Relaxed structures from a DFT study of Si substituting for Al at the coincidence interface of NiAl(110) with O-terminated α-quartz SiO2(0001)

They can include metastable forms and reference structures, such as a clean host or a free molecule. Learned potentials proposed many of the starting structures, and made any amorphous part.

A periodic cell (Al91Ni92O96Si41), relaxed in r2SCAN with the first 54 atoms held:
320
Lattice="8.5906 0 0 0 20.2483 0 -0.2055 -1.1179 22.9978" pbc="T T T"
Al 0.323 1.729 0.011
Al 5.979 9.548 0.025
Al 0.394 13.598 -0.001
Ni 4.376 11.595 0.145
Ni 4.623 15.631 0.084
Ni 7.573 15.771 0.084
Al 6.074 5.73 0.183
Ni 1.766 19.882 0.2
Ni 4.412 19.917 0.238
Ni 7.407 20.069 0.189
Ni 7.306 3.6 0.286
Ni 2.131 4.267 0.263
Ni 1.568 7.398 0.301
Ni 7.726 11.599 0.334
Ni 4.506 3.777 0.377
Ni 7.671 7.635 0.387
Ni 3.167 9.546 0.438
Ni 1.755 11.624 0.533
O 2.204 10.683 20.132
Si 1.721 12.199 20.113
Si 6.151 -0.818 20.418
Si 1.805 7.101 20.401
Si 5.924 9.851 20.381
Si 6.051 14.707 20.443
Si 1.688 17.089 20.406
Si 5.831 4.633 20.533
Si 1.35 2.234 20.606
O 5.475 0.411 21.19
O 1.165 8.38 21.202
O 6.087 8.532 21.294
O 2.344 15.921 21.348
O 1.01 3.581 21.419
O 5.422 11.062 21.354
O 6.557 13.489 21.383
O 5.229 15.69 21.448
O 6.41 18.176 21.432
O 2.326 6.003 21.451
Al 2.36 9.73 21.535
O 0.728 17.831 21.503
O 6.87 3.853 21.569
O 1.46 12.817 21.64
O 1.416 0.973 21.668
O 4.889 5.296 21.715
Al -0.101 4.444 22.546
Al 3.287 5 22.596
Al 5.874 12.322 22.563
Al 5.809 16.915 22.613
Al 5.644 0.659 22.918
Al 0.334 8.46 22.94
Al 3.006 16.685 22.894
Al 0.069 16.781 22.876
Al 2.833 0.674 22.972
Al 2.891 12.56 22.989
Ni 1.487 14.754 22.977
Ni 4.698 13.73 1.826
Ni 4.661 17.789 1.838
Ni 7.374 17.81 1.771
Ni 7.426 13.735 1.921
Al 3.174 15.742 1.941
Ni 1.737 17.766 1.903
Ni 7.423 1.647 2.006
Al 0.361 3.652 2.035
Al 0.328 15.732 1.968
Al 6.058 15.757 1.976
Al 0.269 19.818 2.046
Ni 1.72 1.554 2.063
Ni 4.57 1.605 2.075
Ni 7.554 5.649 2.071
Ni 4.501 5.67 2.071
Al 6.014 7.646 2.087
Al 3.199 7.731 2.052
Ni 7.481 9.661 2.058
Al 6.047 11.707 2.067
Ni 1.758 13.703 2.098
Al 3.125 19.81 2.123
Al 6.003 19.86 2.06
Al 3.117 3.589 2.25
Al 6.005 3.658 2.204
Ni 1.766 5.698 2.188
Ni 4.725 9.704 2.19
Al 3.269 11.683 2.249
Al 0.369 7.693 2.267
Ni 1.687 9.717 2.308
Al 0.283 11.714 2.318
Al 0.27 17.761 3.918
Al 3.187 17.765 3.941
Al 6.032 13.74 4.048
Ni 1.753 15.741 3.955
Ni 7.456 15.744 4.001
Ni 4.621 15.762 3.98
Al 6.038 17.78 3.963
Al 0.278 1.585 4.091
Al 3.143 1.57 4.131
Al 6.039 1.588 4.111
Ni 7.494 3.616 4.121
Al 6.034 5.628 4.119
Ni 4.611 7.646 4.073
Ni 7.448 7.636 4.116
Al 0.297 13.743 4.111
Al 3.219 13.738 4.08
Ni 1.685 19.802 4.075
Ni 4.604 19.793 4.061
Ni 7.457 19.8 4.064
Ni 1.678 3.602 4.171
Ni 4.599 3.602 4.164
Al 0.326 5.637 4.158
Al 3.163 5.634 4.166
Ni 1.796 7.675 4.165
Al 0.287 9.69 4.219
Al 3.213 9.691 4.192
Al 6.07 9.678 4.163
Ni 1.774 11.709 4.238
Ni 4.666 11.704 4.215
Ni 7.423 11.736 4.218
Ni 1.722 17.786 5.883
Al 0.358 15.738 6.042
Al 3.14 15.748 6.035
Al 6.032 15.75 6.048
Ni 7.49 17.748 5.979
Ni 4.573 17.791 6
Ni 4.615 1.599 6.138
Al 3.126 3.585 6.138
Al 6.033 7.635 6.131
Al 3.203 7.667 6.125
Al 0.292 19.802 6.112
Al 3.138 19.817 6.078
Al 6.036 19.803 6.081
Ni 1.677 1.575 6.173
Ni 7.48 1.577 6.183
Al 0.302 3.62 6.215
Al 6.066 3.597 6.189
Ni 1.751 5.647 6.239
Ni 4.58 5.594 6.182
Ni 7.498 5.635 6.154
Al 0.317 7.661 6.171
Ni 1.75 9.697 6.218
Ni 4.636 9.673 6.215
Ni 7.464 9.676 6.185
Al 0.296 11.708 6.244
Al 3.208 11.704 6.218
Al 6.054 11.727 6.244
Ni 1.768 13.703 6.15
Ni 4.614 13.733 6.157
Ni 7.464 13.74 6.17
Ni 4.488 15.787 8.032
Ni 7.59 15.757 8.023
Al 0.357 17.771 7.954
Al 3.083 17.795 7.955
Al 6.035 17.759 7.963
Al 3.148 1.579 8.095
Ni 4.477 3.645 8.141
Si 3.194 5.636 8.079
Al 6.086 5.612 8.109
Ni 1.854 7.618 8.122
Ni 4.572 7.612 8.131
Ni 7.424 7.658 8.136
Ni 4.55 19.791 8.056
Ni 7.472 19.794 8.132
Al 6.045 1.536 8.162
Al 0.293 1.591 8.239
Al 0.299 9.658 8.197
Al 3.188 9.669 8.192
Al 6.067 9.68 8.172
Al 0.363 13.72 8.155
Al 3.216 13.716 8.198
Al 5.964 13.822 8.24
Ni 1.722 19.839 8.226
Ni 7.574 3.615 8.29
Ni 1.77 3.673 8.263
Al 0.265 5.689 8.273
Ni 1.792 11.713 8.261
Ni 4.634 11.692 8.265
Ni 1.782 15.7 8.285
Ni 7.4 11.755 8.353
Ni 6.079 15.84 9.845
Ni 4.551 17.757 9.761
Ni 7.474 17.834 9.792
Ni 1.942 5.663 9.922
Ni 4.586 5.691 9.917
Ni 7.498 13.808 9.943
Ni 4.548 1.588 9.989
Al 5.947 3.6 10.047
Ni 0.357 7.603 10.047
Ni 4.668 9.647 10.018
Ni 1.684 17.808 9.95
Ni 1.84 1.603 10.051
Ni 7.466 9.566 10.086
Ni 1.707 9.71 10.056
Ni 1.792 13.644 10.106
Ni 7.395 1.667 10.156
Ni 7.317 5.609 10.16
Al 6.034 7.663 10.211
Ni 5.922 19.732 10.163
Al 0.138 -0.383 10.329
Al 3.254 11.617 10.347
Al 0.298 11.742 10.328
Al 3.29 15.813 10.348
Al 0.242 15.864 10.31
Al 3.297 -0.498 10.435
Al 3.25 3.636 10.54
Al 3.135 7.718 10.464
Al 0.416 3.642 10.566
Al 6.041 11.711 10.573
O 4.566 12.347 11.623
O 3.156 14.541 11.649
O 7.617 11.334 11.708
Al 6.006 17.515 11.657
O 0.193 15.341 12.016
Al 5.537 0.917 12.066
Al 0.916 8.071 12.203
Al 1.364 18.363 12.171
O 0.325 -0.424 12.302
O 3.65 4.141 12.29
O 0.641 4.219 12.274
Al 5.233 5.4 12.267
O 7.046 5.586 12.287
O 2.742 7.987 12.322
O 2.913 19.208 12.531
O 7.135 1.458 12.577
Si 3.944 13.513 12.647
O 4.611 17.174 12.683
O 7.232 17.38 12.89
O 4.97 6.862 13.135
O 0.429 9.448 13.109
O 4.496 1.734 13.189
Si 8.34 5.199 13.16
Si 8.126 10.758 13.189
Si 8.208 16.182 13.232
Si 8.284 0.67 13.356
Si 4.023 18.434 13.432
O 5.128 14.278 13.473
Si 4.03 3.184 13.552
Si 3.812 7.836 13.557
O 0.609 6.618 13.686
O 2.953 12.721 13.696
O 0.991 17.236 13.674
O 5.235 19.515 13.73
O 0.392 11.981 13.836
O 0.796 1.705 13.918
O 5.293 4.206 13.975
O 4.405 9.268 14.023
O 6.779 10.436 13.997
O 7.563 15.182 14.341
O 7.642 -0.135 14.627
O 7.802 4.588 14.58
O 2.926 3.089 14.721
Si 1.76 12.188 14.688
O 2.982 7.162 14.771
Si 6.085 14.6 14.759
O 3.293 17.937 14.797
Si 5.703 9.67 14.903
Si 6.157 -0.572 15.088
Si 1.817 17.389 15.13
Si 1.721 2.101 15.178
Si 6.336 4.413 15.235
Si 1.444 6.94 15.153
O 2.034 10.776 15.457
O 6.239 13.203 15.549
O 6.311 8.332 15.596
O 1.725 15.914 15.69
O 2.208 0.698 15.813
O 0.944 8.317 15.835
O 1.527 13.305 15.834
O 5.446 15.71 15.76
O 6.148 18.277 15.856
O 5.467 0.576 15.978
O 5.878 5.725 16.038
O 5.281 10.727 16.036
O 6.241 3.101 16.139
O 1.382 5.655 16.11
O 1.144 18.486 16.085
O 0.963 2.978 16.311
Si 1.541 9.674 16.552
Si 6.072 7.188 16.71
Si 5.724 12.145 16.66
Si 1.574 14.658 16.693
Si 5.759 16.972 16.731
Si 1.702 -0.432 16.852
Si 5.678 1.829 16.965
Si 1.226 4.37 17.092
O 2.823 9.269 17.443
O 4.388 12.667 17.389
O 0.353 10.269 17.478
O 0.199 14.784 17.533
O 4.253 2.213 17.627
O 7.395 7.09 17.643
O 4.763 7.512 17.587
O 2.874 14.75 17.642
O 4.408 17.227 17.593
O 0.456 0.125 17.688
O 6.923 11.954 17.705
O 7.053 16.728 17.671
O 2.977 -0.806 17.752
O -0.127 4.643 17.946
O 2.568 4.224 18.02
O 6.75 1.433 18.081
Si 3.86 8.55 18.443
Si 3.839 13.743 18.448
Si 8.05 11.142 18.513
Si 8.142 15.895 18.522
Si 3.871 18.394 18.592
Si 3.598 3.179 18.743
Si 7.95 5.993 18.69
Si 8.038 0.761 18.764
O 0.803 16.751 19.089
O 4.814 9.605 19.203
O 0.372 12.282 19.233
O 5.107 14.422 19.16
O 5.207 19.069 19.156
O 0.652 6.559 19.437
O 0.183 1.959 19.544
O 4.843 3.89 19.505
O 3.048 7.686 19.551
O 7.329 10.213 19.624
O 2.927 13.101 19.588
O 6.738 5.654 19.698
O 7.592 -0.4 19.784
O 2.767 2.325 19.831
O 7.417 15.314 19.83
O 2.962 17.904 19.828

A slab (Al91Ni92O96Si41, net moment 2 μB), relaxed in r2SCAN with the first 54 atoms held:
320
Lattice="8.5906 0 0 0 20.2483 0 0 0 36.5" pbc="T T F"
Si 1.721 12.199 15.049
O 2.204 10.683 15.067
Si 1.805 7.101 15.336
Si 5.924 9.851 15.316
Si 1.688 17.089 15.341
Si 6.051 14.707 15.378
Si 6.151 19.43 15.353
Si 1.35 2.234 15.541
Si 5.831 4.633 15.468
O 5.475 0.411 16.125
O 1.165 8.38 16.137
O 6.087 8.532 16.229
O 5.422 11.062 16.289
O 6.557 13.489 16.318
O 2.344 15.921 16.283
O 1.01 3.581 16.354
O 2.326 6.003 16.386
O 5.229 15.69 16.383
O 0.728 17.831 16.438
O 6.41 18.176 16.367
O 6.87 3.853 16.504
Al 2.36 9.73 16.47
O 1.416 0.973 16.603
O 4.889 5.296 16.65
O 1.46 12.817 16.575
Al 8.49 4.444 17.481
Al 3.287 5 17.531
Al 5.874 12.322 17.498
Al 5.809 16.915 17.548
Al 3.006 16.685 17.829
Al 0.069 16.781 17.811
Al 0.117 0.612 17.944
Al 2.833 0.674 17.907
Al 5.644 0.659 17.853
Al 0.334 8.46 17.875
Al 0.188 12.48 17.932
Al 2.891 12.56 17.924
Ni 1.487 14.754 17.912
Al 5.774 8.43 17.958
Ni 4.417 14.513 18.017
Ni 7.367 14.653 18.017
Al 5.869 4.613 18.116
Ni 4.17 10.477 18.078
Ni 1.561 18.764 18.133
Ni 7.201 18.951 18.122
Ni 7.101 2.482 18.219
Ni 1.925 3.15 18.195
Ni 1.363 6.28 18.234
Ni 4.206 18.799 18.171
Ni 4.3 2.659 18.31
Ni 7.466 6.517 18.319
Ni 7.521 10.481 18.267
Ni 2.962 8.428 18.371
Ni 1.549 10.507 18.466
O 3.619 18.617 6.503
O 4.515 12.817 6.595
O 8.093 16.005 6.605
O 0.287 10.153 6.718
O 0.009 0.393 6.844
O 4.613 2.854 6.846
O 8.556 5.293 6.849
O 4.352 7.266 6.873
O 5.251 11.876 7.679
O 0.922 4.363 7.764
O 5.014 16.924 7.786
O 0.912 19.724 7.817
O 5.272 1.83 7.907
O 0.963 9.305 7.913
Si 7.527 16.323 8.05
Si 3.849 18.122 8.016
O 5.22 6.629 8.073
Si 4.05 12.869 8.143
Si 8.334 10.338 8.231
O 6.293 17.476 8.169
Si 8.288 0.368 8.43
Si 4.067 2.819 8.366
Si 8.296 5.201 8.44
Si 3.972 7.626 8.403
O 2.628 12.287 8.579
O 6.916 9.771 8.677
O 6.962 14.954 8.743
O 2.581 17.401 8.699
O 2.621 2.279 8.757
O 7.056 4.423 9.072
O 2.669 7.039 9.105
O 4.365 9.041 9.066
O 0.115 11.643 9.105
O 4.423 14.099 9.108
O 8.554 17.043 9.09
O 4.404 19.228 9.07
O 7.016 19.919 9.058
O 0.129 1.6 9.385
O 4.447 3.979 9.424
O 0.093 6.423 9.422
Si 5.734 9.573 9.749
Si 1.528 12.128 9.747
Si 5.807 14.618 9.796
Si 1.383 17.335 9.763
Si 5.695 19.638 9.929
Si 1.565 2.074 9.953
Si 5.845 4.386 10.13
Si 1.427 6.998 10.13
O 5.403 10.953 10.513
O 1.347 13.518 10.524
O 1.288 18.725 10.61
O 5.352 0.792 10.682
O 1.102 8.477 10.688
O 5.47 15.913 10.69
O 1.328 3.461 10.763
O 5.668 5.838 10.816
O 6.234 8.461 10.813
O 2.006 10.987 10.791
O 6.307 13.432 10.78
O 1.713 16.149 10.816
O 2.147 0.959 10.963
O 5.999 18.515 11.058
O 6.157 3.274 11.268
O 1.823 5.999 11.357
Si 1.655 9.666 11.636
Si 5.829 12.111 11.556
Si 1.589 14.736 11.551
Si 6.063 7.13 11.69
Si 5.788 17.074 11.747
Si 1.777 19.813 11.689
Si 5.725 1.824 11.849
Si 1.515 4.524 11.953
O 3.014 9.156 12.33
O 2.978 14.536 12.372
O 7.461 6.892 12.469
O 7.064 11.631 12.46
O 4.531 12.421 12.476
O 0.285 14.746 12.535
O 3.07 19.315 12.512
O 7.151 16.767 12.577
O 4.382 2.006 12.743
O 0.517 10.003 12.728
O 4.487 17.105 12.731
O 0.581 20.116 12.73
O 6.929 1.28 12.766
O 0.125 4.592 12.815
O 4.872 7.339 12.763
O 2.749 4.113 12.926
Si 3.886 13.626 13.338
Si 3.948 8.472 13.431
Si 8.174 15.881 13.443
Si 8.122 11.023 13.493
Si 3.876 18.368 13.533
Si 8.121 0.66 13.641
Si 8.047 5.869 13.561
Si 3.683 3.058 13.72
O 0.822 16.733 14.042
O 4.851 9.607 14.132
O 5.102 14.36 14.113
O 5.176 19.108 14.118
O 0.359 12.251 14.18
O 0.23 1.899 14.435
O 0.664 6.548 14.374
O 4.874 3.826 14.5
O 2.901 13.115 14.5
O 6.825 5.527 14.576
O 3.068 7.731 14.569
O 7.354 10.218 14.66
O 7.587 19.859 14.744
O 2.796 2.309 14.84
O 7.402 15.331 14.755
O 2.925 17.975 14.787
Ni 7.176 16.691 19.718
Ni 4.479 12.614 19.771
Ni 7.213 12.614 19.825
Ni 1.524 16.65 19.847
Ni 4.454 16.678 19.779
Ni 7.222 0.533 19.927
Al 0.119 14.62 19.904
Al 2.964 14.636 19.872
Al 5.852 14.644 19.901
Ni 1.516 0.438 19.989
Ni 4.359 0.491 19.992
Al 0.158 2.54 19.961
Ni 7.337 4.528 20.026
Ni 4.3 4.555 20.019
Al 5.813 6.527 20.041
Al 2.989 6.611 20.008
Ni 7.273 8.547 19.998
Al 5.837 10.587 19.98
Ni 1.552 12.592 20.018
Al 0.062 18.698 19.987
Al 5.801 18.742 19.992
Al 5.794 2.544 20.13
Ni 1.557 4.577 20.139
Ni 4.52 8.578 20.126
Al 2.919 18.688 20.058
Al 2.915 2.479 20.177
Al 0.156 6.568 20.218
Ni 1.478 8.591 20.245
Al 0.077 10.594 20.237
Al 3.061 10.554 20.167
Ni 1.546 14.63 21.888
Ni 7.24 14.639 21.925
Ni 4.418 14.656 21.893
Al 0.066 16.652 21.898
Al 2.977 16.652 21.904
Al 5.835 16.67 21.911
Al 0.077 0.47 22.003
Al 2.946 0.457 22.049
Al 5.822 0.473 22.02
Ni 7.282 2.495 22.029
Al 0.078 12.636 22.011
Al 3.019 12.631 21.993
Al 5.82 12.633 21.955
Ni 1.487 18.676 22.016
Ni 4.404 18.677 21.998
Ni 7.245 18.693 22.014
Ni 1.484 2.491 22.084
Ni 4.389 2.497 22.093
Al 0.104 4.524 22.115
Al 2.965 4.529 22.123
Al 5.828 4.519 22.072
Ni 4.408 6.537 22.054
Ni 7.233 6.521 22.1
Ni 1.587 6.555 22.14
Al 2.998 8.566 22.131
Al 5.864 8.558 22.105
Ni 1.572 10.606 22.132
Ni 4.456 10.594 22.106
Ni 7.201 10.618 22.105
Al 0.077 8.569 22.156
Al 0.103 14.638 23.947
Al 2.971 14.643 23.944
Ni 1.535 16.658 23.905
Ni 1.509 0.489 24.047
Ni 7.248 0.469 24.047
Ni 1.565 12.606 24.022
Ni 7.216 12.624 24.041
Al 5.818 14.654 23.961
Ni 4.405 16.683 23.975
Ni 7.234 16.665 24
Al 0.093 18.692 24.023
Al 2.947 18.696 24.007
Al 5.822 18.69 24.032
Ni 4.405 0.472 24.05
Al 0.086 2.51 24.101
Al 2.953 2.5 24.093
Al 5.839 2.489 24.098
Ni 1.528 4.537 24.146
Ni 4.416 4.505 24.134
Al 0.102 6.545 24.135
Al 5.823 6.538 24.144
Ni 4.42 8.561 24.126
Al 0.094 10.603 24.089
Al 2.991 10.594 24.102
Al 5.833 10.602 24.123
Ni 4.419 12.618 24.093
Ni 7.252 4.526 24.151
Al 2.993 6.543 24.15
Ni 1.535 8.574 24.162
Ni 7.263 8.568 24.15
Ni 7.285 14.67 25.949
Al 0.177 16.658 25.927
Al 2.95 0.479 26.047
Al 0.094 12.628 25.989
Ni 1.546 14.619 25.969
Ni 4.352 14.682 25.954
Al 2.912 16.673 25.96
Ni 4.333 18.692 26.008
Ni 7.294 18.658 26.027
Al 5.83 0.409 26.1
Al 0.103 0.48 26.053
Ni 1.534 2.505 26.104
Ni 4.399 2.478 26.114
Ni 7.254 2.494 26.114
Al 2.973 4.518 26.142
Ni 1.558 6.566 26.144
Al 2.989 8.586 26.131
Al 5.821 8.584 26.137
Ni 1.53 10.602 26.087
Ni 4.408 10.609 26.096
Ni 7.26 10.617 26.091
Al 2.997 12.619 26.109
Al 5.785 16.663 26.092
Ni 1.533 18.715 26.056
Al 0.105 4.541 26.18
Al 5.821 4.524 26.177
Ni 4.398 6.555 26.199
Ni 7.253 6.559 26.151
Al 0.103 8.563 26.18
Al 5.78 12.706 26.202
Ni 1.481 12.64 27.921
Ni 7.35 12.615 27.939
Ni 4.181 16.592 27.947
Ni 7.46 16.663 27.855
Ni 1.556 0.464 27.982
Ni 4.35 0.474 28.018
Ni 7.295 0.496 28.015
Ni 5.87 14.758 27.953
Ni 1.492 16.684 28.032
Ni 5.788 18.537 27.967
Ni 1.577 4.486 28.063
Ni 0.119 6.46 28.139
Ni 1.559 8.627 28.11
Ni 7.26 8.644 28.112
Ni 4.385 8.67 28.065
Al 0.075 14.596 28.057
Al 2.982 14.577 28.075
Al 0.069 18.77 28.1
Al 0.118 2.48 28.218
Al 2.966 2.486 28.233
Al 5.82 2.455 28.158
Ni 7.243 4.489 28.152
Ni 4.364 4.568 28.162
Al 5.888 6.649 28.224
Al 5.856 10.646 28.153
Al 0.115 10.659 28.217
Al 2.946 10.673 28.16
Al 3.022 18.685 28.163
Al 2.894 6.583 28.271
Al 5.862 16.722 29.569
Si 0.108 7.992 29.683
Al 5.846 19.998 29.696
Al 5.818 4.537 29.996
Al 8.589 16.682 29.951

A slab (Al91Ni92O96Si41, net moment 1.6 μB), relaxed in r2SCAN with the first 54 atoms held:
320
Lattice="8.5906 0 0 0 20.2483 0 0 0 36.5" pbc="T T F"
Si 1.721 12.199 15.049
O 2.204 10.683 15.067
Si 1.805 7.101 15.336
Si 5.924 9.851 15.316
Si 1.688 17.089 15.341
Si 6.051 14.707 15.378
Si 6.151 19.43 15.353
Si 1.35 2.234 15.541
Si 5.831 4.633 15.468
O 5.475 0.411 16.125
O 1.165 8.38 16.137
O 6.087 8.532 16.229
O 5.422 11.062 16.289
O 6.557 13.489 16.318
O 2.344 15.921 16.283
O 1.01 3.581 16.354
O 2.326 6.003 16.386
O 5.229 15.69 16.383
O 0.728 17.831 16.438
O 6.41 18.176 16.367
O 6.87 3.853 16.504
Al 2.36 9.73 16.47
O 1.416 0.973 16.603
O 4.889 5.296 16.65
O 1.46 12.817 16.575
Al 8.49 4.444 17.481
Al 3.287 5 17.531
Al 5.874 12.322 17.498
Al 5.809 16.915 17.548
Al 3.006 16.685 17.829
Al 0.069 16.781 17.811
Al 0.117 0.612 17.944
Al 2.833 0.674 17.907
Al 5.644 0.659 17.853
Al 0.334 8.46 17.875
Al 0.188 12.48 17.932
Al 2.891 12.56 17.924
Ni 1.487 14.754 17.912
Al 5.774 8.43 17.958
Ni 4.417 14.513 18.017
Ni 7.367 14.653 18.017
Al 5.869 4.613 18.116
Ni 4.17 10.477 18.078
Ni 1.561 18.764 18.133
Ni 7.201 18.951 18.122
Ni 7.101 2.482 18.219
Ni 1.925 3.15 18.195
Ni 1.363 6.28 18.234
Ni 4.206 18.799 18.171
Ni 4.3 2.659 18.31
Ni 7.466 6.517 18.319
Ni 7.521 10.481 18.267
Ni 2.962 8.428 18.371
Ni 1.549 10.507 18.466
O 3.618 18.617 6.503
O 4.516 12.816 6.595
O 8.094 16.004 6.605
O 0.291 10.149 6.72
O 0.009 0.393 6.843
O 4.613 2.853 6.845
O 8.56 5.291 6.85
O 4.345 7.271 6.869
O 5.252 11.875 7.679
O 0.924 4.362 7.767
O 5.015 16.924 7.785
O 0.912 19.724 7.817
O 5.273 1.83 7.907
O 0.965 9.304 7.918
Si 7.527 16.323 8.049
Si 3.85 18.122 8.016
O 5.216 6.63 8.066
Si 4.05 12.869 8.143
Si 8.335 10.337 8.232
O 6.293 17.476 8.169
Si 8.288 0.369 8.43
Si 4.067 2.82 8.365
Si 8.297 5.201 8.44
Si 3.971 7.627 8.401
O 2.629 12.287 8.579
O 6.916 9.771 8.677
O 6.962 14.954 8.743
O 2.582 17.401 8.7
O 2.621 2.279 8.757
O 7.056 4.424 9.071
O 2.67 7.04 9.107
O 4.366 9.04 9.066
O 0.115 11.643 9.105
O 4.423 14.1 9.107
O 8.554 17.044 9.089
O 4.404 19.228 9.069
O 7.016 19.919 9.059
O 0.129 1.6 9.385
O 4.447 3.98 9.424
O 0.093 6.424 9.422
Si 5.735 9.573 9.749
Si 1.529 12.128 9.747
Si 5.807 14.618 9.796
Si 1.383 17.335 9.763
Si 5.695 19.638 9.929
Si 1.565 2.074 9.953
Si 5.846 4.387 10.13
Si 1.427 6.998 10.131
O 5.404 10.953 10.513
O 1.347 13.518 10.525
O 1.288 18.725 10.61
O 5.352 0.792 10.682
O 1.101 8.477 10.689
O 5.47 15.913 10.69
O 1.328 3.461 10.762
O 5.669 5.838 10.815
O 6.234 8.461 10.813
O 2.007 10.986 10.79
O 6.306 13.432 10.78
O 1.712 16.149 10.816
O 2.147 0.959 10.963
O 5.999 18.515 11.058
O 6.157 3.275 11.267
O 1.822 5.999 11.357
Si 1.655 9.667 11.636
Si 5.829 12.111 11.556
Si 1.588 14.736 11.551
Si 6.063 7.13 11.69
Si 5.788 17.074 11.746
Si 1.777 19.813 11.689
Si 5.725 1.824 11.849
Si 1.515 4.524 11.954
O 3.014 9.156 12.33
O 2.978 14.537 12.372
O 7.461 6.892 12.469
O 7.064 11.632 12.461
O 4.531 12.421 12.476
O 0.285 14.746 12.535
O 3.07 19.315 12.512
O 7.151 16.767 12.577
O 4.382 2.007 12.743
O 0.518 10.004 12.728
O 4.487 17.105 12.73
O 0.581 20.116 12.73
O 6.929 1.28 12.766
O 0.125 4.592 12.815
O 4.872 7.339 12.763
O 2.749 4.113 12.926
Si 3.886 13.626 13.338
Si 3.948 8.472 13.431
Si 8.174 15.881 13.443
Si 8.122 11.024 13.493
Si 3.876 18.369 13.533
Si 8.121 0.66 13.641
Si 8.047 5.868 13.562
Si 3.683 3.058 13.72
O 0.822 16.733 14.042
O 4.851 9.607 14.132
O 5.102 14.36 14.113
O 5.176 19.108 14.118
O 0.358 12.252 14.18
O 0.23 1.899 14.435
O 0.664 6.548 14.374
O 4.873 3.826 14.5
O 2.901 13.115 14.5
O 6.825 5.526 14.576
O 3.068 7.731 14.569
O 7.354 10.218 14.66
O 7.587 19.859 14.744
O 2.796 2.309 14.84
O 7.402 15.331 14.755
O 2.925 17.975 14.787
Ni 7.176 16.689 19.717
Ni 4.481 12.615 19.766
Ni 7.212 12.615 19.824
Ni 1.524 16.649 19.849
Ni 4.454 16.677 19.777
Ni 7.222 0.532 19.925
Al 0.119 14.62 19.903
Al 2.965 14.636 19.872
Al 5.851 14.645 19.9
Ni 1.517 0.435 19.988
Ni 4.359 0.491 19.991
Al 0.159 2.54 19.962
Ni 7.336 4.528 20.028
Ni 4.302 4.555 20.02
Al 5.813 6.529 20.04
Al 2.989 6.611 20.006
Ni 7.273 8.547 19.994
Al 5.837 10.588 19.982
Ni 1.553 12.592 20.02
Al 0.061 18.697 19.988
Al 5.801 18.741 19.994
Al 5.795 2.543 20.13
Ni 1.557 4.577 20.139
Ni 4.518 8.579 20.125
Al 2.921 18.687 20.059
Al 2.914 2.479 20.177
Al 0.156 6.569 20.218
Ni 1.478 8.593 20.245
Al 0.075 10.595 20.238
Al 3.062 10.558 20.168
Ni 1.546 14.634 21.887
Ni 7.239 14.641 21.921
Ni 4.418 14.655 21.893
Al 0.064 16.653 21.899
Al 2.98 16.654 21.905
Al 5.835 16.673 21.911
Al 0.078 0.473 22.003
Al 2.946 0.459 22.049
Al 5.824 0.475 22.019
Ni 7.284 2.497 22.026
Ni 4.407 6.538 22.05
Al 0.077 12.637 22.012
Al 3.021 12.632 21.993
Al 5.82 12.632 21.954
Ni 1.487 18.675 22.014
Ni 4.405 18.682 22.003
Ni 7.246 18.697 22.018
Ni 1.485 2.497 22.089
Ni 4.389 2.498 22.091
Al 0.104 4.527 22.118
Al 2.965 4.53 22.125
Al 5.829 4.52 22.072
Ni 7.232 6.522 22.096
Ni 1.588 6.556 22.139
Al 2.998 8.568 22.13
Al 5.864 8.559 22.101
Ni 1.571 10.609 22.132
Ni 4.455 10.591 22.113
Ni 7.203 10.616 22.113
Al 0.076 8.57 22.155
Al 0.103 14.64 23.947
Al 2.971 14.645 23.944
Ni 1.535 16.66 23.904
Ni 1.509 0.493 24.048
Ni 7.251 0.473 24.048
Ni 1.562 12.611 24.02
Ni 7.218 12.626 24.042
Al 5.819 14.655 23.961
Ni 4.406 16.685 23.978
Ni 7.234 16.669 24.002
Al 0.095 18.695 24.024
Al 2.946 18.699 24.008
Al 5.822 18.692 24.033
Ni 4.407 0.476 24.051
Al 0.084 2.514 24.102
Al 2.956 2.502 24.095
Al 5.843 2.49 24.094
Ni 4.422 4.503 24.136
Al 0.098 6.549 24.13
Al 2.998 6.543 24.145
Al 5.82 6.541 24.138
Ni 4.419 8.567 24.125
Ni 7.26 8.572 24.146
Al 0.097 10.601 24.096
Al 2.985 10.597 24.105
Al 5.835 10.605 24.126
Ni 4.419 12.619 24.091
Ni 1.531 4.543 24.153
Ni 7.246 4.533 24.159
Ni 1.536 8.575 24.16
Ni 7.285 14.669 25.95
Al 0.177 16.658 25.928
Al 2.953 0.479 26.046
Al 0.095 12.626 25.991
Ni 1.546 14.617 25.969
Ni 4.351 14.681 25.953
Al 2.912 16.673 25.961
Ni 4.335 18.692 26.009
Ni 7.295 18.659 26.03
Al 5.831 0.41 26.098
Al 0.103 0.479 26.053
Ni 1.533 2.504 26.102
Ni 4.414 2.469 26.109
Ni 7.247 2.486 26.113
Al 2.982 4.513 26.142
Ni 1.568 6.559 26.124
Ni 7.232 6.559 26.139
Al 2.991 8.584 26.133
Al 5.817 8.58 26.139
Ni 1.525 10.592 26.103
Ni 4.407 10.61 26.089
Ni 7.263 10.61 26.104
Al 2.995 12.616 26.11
Al 5.785 16.661 26.095
Ni 1.534 18.716 26.06
Al 0.102 4.547 26.169
Al 5.822 4.522 26.199
Ni 4.404 6.556 26.197
Al 0.099 8.546 26.181
Al 5.779 12.705 26.204
Ni 1.48 12.637 27.923
Ni 7.35 12.614 27.941
Ni 4.181 16.589 27.949
Ni 7.461 16.663 27.857
Ni 1.561 0.461 27.98
Ni 4.358 0.481 28.016
Ni 7.286 0.497 28.012
Ni 1.562 4.478 28.048
Ni 5.87 14.757 27.954
Ni 1.493 16.685 28.032
Ni 5.787 18.535 27.969
Ni 0.122 6.472 28.098
Ni 1.571 8.63 28.085
Ni 7.232 8.645 28.085
Ni 4.386 8.658 28.069
Al 0.076 14.595 28.059
Al 2.982 14.573 28.076
Al 0.068 18.772 28.103
Al 0.122 2.466 28.212
Al 2.97 2.487 28.223
Al 5.819 2.473 28.206
Ni 7.287 4.476 28.176
Ni 4.348 4.578 28.191
Al 5.843 10.647 28.152
Al 0.112 10.652 28.215
Al 2.954 10.672 28.161
Al 3.029 18.687 28.164
Al 2.876 6.583 28.263
Al 5.902 6.632 28.267
Al 5.863 16.721 29.571
Al 5.846 19.997 29.697
Al 0.094 8.001 29.786
Si 5.84 4.548 29.876
Al -0.001 16.682 29.952
